Relaxed structures: Fm-3m ScSb(100) on Pm-3m BaSnO3(100)

1 cell of ScSb(100) on 1 of BaSnO3(100), with [01-1] along [010]; the film is strained by −0.7% and −0.7% in the plane and +0.5% along its normal. The learned potential PET-MAD placed the film on the substrate, for up to three pairs of terminations. DFT then relaxed up to 6 Å on each side of the interface, with the rest of the substrate held and the rest of the film rigid, and the same atoms of each slab alone.

The interface (5 Ba, 15 O, 4 Sb, 4 Sc and 5 Sn atoms), relaxed in r2SCAN+rVV10:
33
Lattice="4.1233 0 0 0 4.1233 0 0 0 44.8" pbc="T T F"
O 2.059 2.06 7.271
Ba 0.001 4.122 7.395
O 0 2.06 9.331
Sn 2.061 2.059 9.31
O 2.062 4.122 9.331
O 2.061 2.062 11.381
Ba 4.121 4.12 11.41
O 2.062 0 13.444
O 0 2.062 13.444
Sn 2.062 2.062 13.444
Ba 0 0 15.505
O 2.062 2.062 15.505
O 2.062 0 17.567
O 0 2.062 17.567
Sn 2.062 2.062 17.567
Ba 0 0 19.629
O 2.062 2.062 19.629
O 2.075 0 21.708
O 0.001 2.075 21.707
Sn 2.062 2.062 21.692
Ba 0.004 0.003 23.723
O 2.044 2.042 23.775
Sn 2.056 2.055 25.846
O 2.365 0.026 25.872
O 0.028 2.361 25.87
Sc 3.709 3.714 27.665
Sb 1.649 1.656 28.659
Sb 0.01 4.105 31.438
Sc 2.084 2.055 31.543
Sb 2.072 2.04 34.411
Sc 0.012 4.101 34.505
Sc 2.07 2.045 37.245
Sb 0.01 4.104 37.555

The strained slab of Fm-3m ScSb(100) alone (4 Sb and 4 Sc atoms), relaxed in r2SCAN+rVV10:
8
Lattice="4.1233 0 0 0 4.1233 0 0 0 22.4" pbc="T T F"
Sb 2.03 1.989 6.654
Sc 4.092 4.051 6.929
Sc 2.031 1.986 9.661
Sb 4.092 4.048 9.788
Sb 2.031 1.982 12.629
Sc 4.094 4.043 12.722
Sc 2.029 1.988 15.462
Sb 4.092 4.046 15.773

The interface (5 Ba, 15 O, 4 Sb, 4 Sc and 5 Sn atoms), relaxed in r2SCAN+rVV10:
33
Lattice="4.1233 0 0 0 4.1233 0 0 0 44.8" pbc="T T F"
Sn 2.06 2.06 7.232
O 4.122 2.059 7.214
O 2.064 4.122 7.214
Ba 4.122 4.12 9.205
O 2.062 2.061 9.259
O 0.001 2.061 11.315
Sn 2.062 2.06 11.32
O 2.064 4.122 11.315
Ba 0 0 13.375
O 2.062 2.062 13.375
O 2.062 0 15.437
O 0 2.062 15.437
Sn 2.062 2.062 15.437
Ba 0 0 17.498
O 2.062 2.062 17.498
O 2.062 0 19.56
O 0 2.062 19.56
Sn 2.062 2.062 19.56
Ba 0 0 21.562
O 2.062 2.062 21.644
Sn 2.062 2.062 23.712
O 2.062 0 23.754
O 0 2.062 23.754
Ba 0 0 25.56
O 2.062 2.062 26.053
Sc 2.061 2.062 28.065
Sb 0 0 28.771
Sb 2.059 2.06 31.553
Sc 4.121 4.122 31.632
Sb 4.12 4.122 34.517
Sc 2.059 2.059 34.61
Sc 4.117 0.004 37.35
Sb 2.058 2.062 37.661
